Relaxed structures from a DFT study of the gas-phase ligand exchange NiCl2 + Si2H6 → NiHCl + SiH3SiH2Cl

They can include metastable forms and fragments. Learned potentials proposed many of the starting structures.

The reactants' complex (2 Cl, 6 H, 1 Ni and 2 Si atoms, triplet), relaxed in ωB97X-D3(BJ):
11
pbc="F F F"
Ni 0.36 1.451 -0.637
Cl -1.085 3.022 -0.781
Cl 2.322 0.515 -0.882
Si 0.143 -0.333 1.364
H -0.952 -0.456 2.355
H 1.431 -0.831 1.876
H 0.263 1.18 1.181
Si -0.486 -1.101 -0.738
H -1.885 -1.59 -0.759
H -0.562 0.17 -1.584
H 0.451 -2.028 -1.395
